Relaxed structures: AuSb2F12

One point defect at a time was put into AuSb2F12: F vacancy (site 2 of 6); F vacancy (site 3 of 6); Cu interstitial. The perfect cell has 30 atoms. Its lattice was held, and the atoms relaxed.

AuSb2F12 (P-1), relaxed in r2SCAN+D3(BJ):
{"group": "P-1", "cell": {"a": 5.116, "b": 5.37, "c": 8.587, "alpha": 77.56, "beta": 89.07, "gamma": 70.26}, "sites": [["Au", "1a", 0, 0, 0], ["F", "2i", 0.1341, 0.2574, 0.2702], ["F", "2i", 0.1642, 0.2841, 0.6265], ["F", "2i", 0.1904, 0.2968, 0.9328], ["F", "2i", 0.306, 0.7431, 0.8744], ["F", "2i", 0.3124, 0.7559, 0.5489], ["F", "2i", 0.3822, 0.6801, 0.2276], ["Sb", "2i", 0.2391, 0.5299, 0.7264]]}

A neutral F vacancy (site 3 of 6) in AuSb2F12 (P-1), 30-atom cell, relaxed in r2SCAN+D3(BJ):
29
Lattice="-3.2375 5.0959 -0.01 -6.9927 -4.9648 0.0785 -1.6571 -3.0651 8.4003" pbc="T T T"
Au -6.87 -4.9 0.21
F -4.551 3.594 0.535
F -6.838 -1.331 0.68
F -6.124 1.585 1.031
F -8.25 -3.451 1.254
F -3.627 -1.102 1.722
F -8.972 -1.06 2.106
Sb -5.37 2.962 2.224
F -5.883 -3.198 2.331
Sb -7.387 -2.066 2.358
F -3.927 1.785 2.366
F -1.298 -0.721 3.109
F -6.448 -0.698 3.241
F -3.02 -2.8 3.733
F -8.073 -2.819 3.916
F -3.705 -0.108 4.388
F -9.001 -0.047 4.666
F -10.584 -2.263 5.461
F -5.535 -2.245 5.453
Sb -4.495 -0.772 5.899
F -6.037 0.25 6.077
Sb -6.467 -5.886 6.217
F -8.017 -4.838 6.216
F -3.248 -1.982 6.599
F -8.122 -1.751 6.578
F -3.783 0.393 7.238
F -5.638 -4.435 7.286
F -7.041 -6.555 7.982
Au -6.656 -2.906 8.331

A neutral F vacancy (site 3 of 6) in AuSb2F12 (P-1), 30-atom cell, relaxed in rVV10:
29
Lattice="-3.2043 5.0946 0.024 -7.0861 -5.068 0.0403 -1.6936 -3.0421 8.5106" pbc="T T T"
Au -10.163 0.086 0.174
F -6.915 -1.36 0.644
F -4.585 3.614 0.556
F -6.138 1.537 1.076
F -8.307 -3.542 1.265
F -3.72 -1.123 1.784
F -9.065 -1.112 2.147
F -5.866 -3.231 2.337
Sb -5.366 2.945 2.305
Sb -7.422 -2.109 2.378
F -3.87 1.771 2.411
F -1.331 -0.695 3.17
F -6.495 -0.681 3.256
F -3.025 -2.859 3.821
F -8.099 -2.893 3.971
F -3.742 -0.113 4.472
F -5.846 -5.177 4.679
F -5.563 -2.322 5.384
F -10.666 -2.35 5.508
Sb -4.569 -0.825 5.989
Sb -6.559 -5.948 6.246
F -6.167 0.171 6.216
F -8.144 -4.885 6.269
F -8.147 -1.844 6.639
F -3.347 -2.067 6.793
F -5.687 -4.467 7.343
F -3.817 0.412 7.315
F -7.118 -6.63 8.066
Au -6.699 -2.931 8.438

A neutral Cu interstitial in AuSb2F12 (P-1), 30-atom cell, spin-polarized, relaxed in r2SCAN+D3(BJ):
31
Lattice="-3.2375 5.0959 -0.01 -6.9927 -4.9648 0.0785 -1.6571 -3.0651 8.4003" pbc="T T T"
Au -4.832 -0.001 0.141
F -5.208 3.386 0.56
F -6.688 -1.432 0.786
Cu -8.3 0.575 0.903
F -8.201 -3.509 1.161
F -6.454 1.207 1.468
F -8.873 -1.001 1.915
F -3.986 -1.432 2.156
F -4.015 1.716 2.194
Sb -5.548 2.798 2.339
Sb -7.419 -2.21 2.394
F -5.937 -3.377 2.521
F -1.388 -0.826 3.028
F -6.607 -0.829 3.33
F -8.363 -2.938 3.799
F -6.056 2.091 3.975
F -8.969 -0.128 4.436
F -3.776 0.076 4.555
F -5.288 -2.171 5.179
F -10.474 -2.12 5.665
Sb -4.493 -0.738 6.058
F -6.01 0.37 6.102
Sb -6.219 -5.728 6.162
F -7.744 -4.643 6.252
F -2.862 -1.638 6.389
F -7.942 -1.704 6.47
F -5.289 -4.253 6.965
F -3.735 0.68 7.246
F -5.047 -1.478 7.751
F -6.641 -6.165 8.074
Au -1.924 -3.069 8.129

A neutral Cu interstitial in AuSb2F12 (P-1), 30-atom cell, spin-polarized, relaxed in rVV10:
31
Lattice="-3.2043 5.0946 0.024 -7.0861 -5.068 0.0403 -1.6936 -3.0421 8.5106" pbc="T T T"
Au -4.932 0.015 0.087
F -5.034 3.411 0.626
F -6.885 -1.477 0.754
Cu -8.442 0.372 0.907
F -8.318 -3.658 1.328
F -6.377 1.195 1.352
F -3.997 -1.415 2.064
F -9.038 -1.113 2.066
F -3.943 1.691 2.333
Sb -5.516 2.781 2.41
F -5.887 -3.407 2.496
Sb -7.472 -2.297 2.468
F -1.452 -0.832 3.206
F -6.615 -0.841 3.328
F -8.28 -3.016 4.008
F -6.196 1.981 3.982
F -3.928 0.067 4.501
F -8.901 -0.038 4.598
F -5.375 -2.232 5.307
F -10.502 -2.176 5.574
Sb -4.509 -0.741 6.108
Sb -6.337 -5.78 6.229
F -6.102 0.332 6.242
F -7.878 -4.658 6.292
F -2.799 -1.649 6.276
F -7.99 -1.758 6.638
F -5.43 -4.314 7.24
F -3.671 0.708 7.217
F -4.911 -1.524 7.877
F -6.903 -6.329 8.115
Au -2.098 -3.029 8.118
